Relaxed structures: Si/Ge0.96875Sn0.03125 on Si0.96Ge0.04(001)

Each layer is strained to the substrate's lattice, and an alloy is one quasirandom cell.

Bulk Si, strained in its (001) plane (Si), relaxed in r2SCAN+rVV10:
{"group": "I4_1/amd", "origin": 2, "cell": {"a": 3.847, "c": 5.424}, "sites": [["Si", "4a", 0, 0.25, 0.875]]}

Bulk Ge0.96875Sn0.03125, strained in its (001) plane (Ge0.96875Sn0.03125), relaxed in r2SCAN+rVV10:
{"group": "Pmm2", "cell": {"a": 7.693, "b": 7.693, "c": 11.715}, "sites": [["Ge", "1a", 0, 0, 0.1878], ["Ge", "1a", 0, 0, 0.6862], ["Ge", "1b", 0, 0.5, 0.1875], ["Ge", "1b", 0, 0.5, 0.6874], ["Ge", "1c", 0.5, 0, 0.1875], ["Ge", "1d", 0.5, 0.5, 0.1871], ["Ge", "1d", 0.5, 0.5, 0.6889], ["Ge", "2e", 0.2395, 0, 0.5551], ["Ge", "2e", 0.2497, 0, 0.0628], ["Ge", "2f", 0.2477, 0.5, 0.0643], ["Ge", "2f", 0.2504, 0.5, 0.5631], ["Ge", "2g", 0, 0.2497, 0.8119], ["Ge", "2g", 0, 0.2522, 0.3107], ["Ge", "2h", 0.5, 0.2502, 0.3122], ["Ge", "2h", 0.5, 0.2606, 0.8199], ["Ge", "4i", 0.2472, 0.2518, 0.9396], ["Ge", "4i", 0.2482, 0.2527, 0.4354], ["Sn", "1c", 0.5, 0, 0.6876]]}

A superlattice of the two layers (47 Ge, 48 Si and 1 Sn atoms), relaxed in r2SCAN:
96
Lattice="7.6933 0 0 0 7.6933 0 0 0 33.8453" pbc="T T T"
Si 3.848 0 0.674
Si 7.692 0 0.674
Si 3.851 3.847 0.68
Si 7.689 3.847 0.68
Si 1.923 0 2.024
Si 5.77 0 2.028
Si 1.923 3.847 2.027
Si 5.77 3.847 2.034
Si 1.923 1.923 3.385
Si 5.77 1.922 3.388
Si 1.923 5.771 3.385
Si 5.77 5.771 3.388
Si 0.001 1.923 4.743
Si 3.846 1.923 4.743
Si 0.001 5.77 4.743
Si 3.846 5.77 4.743
Si 0 0 6.1
Si 3.846 0 6.1
Si 0 3.847 6.099
Si 3.846 3.847 6.099
Si 1.923 0 7.456
Si 5.77 0 7.456
Si 1.923 3.847 7.456
Si 5.77 3.847 7.456
Si 1.923 1.923 8.812
Si 5.77 1.923 8.813
Si 1.923 5.77 8.812
Si 5.77 5.77 8.813
Si 0.001 1.923 10.169
Si 3.846 1.923 10.169
Si 0.001 5.771 10.169
Si 3.846 5.771 10.169
Si 0.001 0 11.528
Si 3.846 0 11.528
Si 0.001 3.847 11.524
Si 3.845 3.847 11.524
Si 1.923 0 12.886
Si 5.77 0 12.884
Si 1.923 3.847 12.883
Si 5.77 3.847 12.876
Si 1.923 1.925 14.243
Si 5.77 1.928 14.236
Si 1.923 5.768 14.243
Si 5.77 5.765 14.236
Si 3.851 1.928 15.591
Si 7.689 1.928 15.591
Si 3.851 5.765 15.591
Si 7.689 5.765 15.591
Ge 3.858 0 16.981
Ge 7.682 0 16.981
Ge -0.001 3.847 17.002
Ge 3.847 3.847 17.002
Ge 1.923 0 18.413
Ge 5.77 0 18.461
Ge 1.923 3.847 18.466
Ge 5.77 3.847 18.468
Ge 1.923 1.894 19.888
Ge 5.77 1.921 19.925
Ge 1.923 5.799 19.888
Ge 5.77 5.773 19.925
Ge 0.018 1.899 21.364
Ge 3.829 1.899 21.364
Ge 0.018 5.795 21.364
Ge 3.829 5.795 21.364
Ge 0.084 3.847 22.768
Ge 3.763 3.847 22.768
Ge 3.848 0 22.867
Ge 7.692 0 22.867
Ge 1.923 0 24.327
Ge 5.77 0 24.343
Ge 1.923 3.847 24.311
Sn 5.77 3.847 24.326
Ge 1.923 1.925 25.787
Ge 1.923 5.768 25.787
Ge 5.77 1.84 25.885
Ge 5.77 5.853 25.885
Ge 0.024 1.906 27.29
Ge 3.822 1.906 27.29
Ge 0.024 5.787 27.29
Ge 3.822 5.787 27.29
Ge 0.002 3.847 28.73
Ge 3.844 3.847 28.73
Ge 0.029 0 28.766
Ge 3.818 0 28.766
Ge 1.923 0 30.244
Ge 5.77 0 30.191
Ge 1.923 3.847 30.196
Ge 5.77 3.847 30.189
Ge 1.923 1.935 31.671
Ge 5.77 1.924 31.65
Ge 1.923 5.758 31.671
Ge 5.77 5.77 31.65
Ge 3.852 1.928 33.122
Ge 7.688 1.928 33.122
Ge 3.852 5.766 33.122
Ge 7.688 5.766 33.122
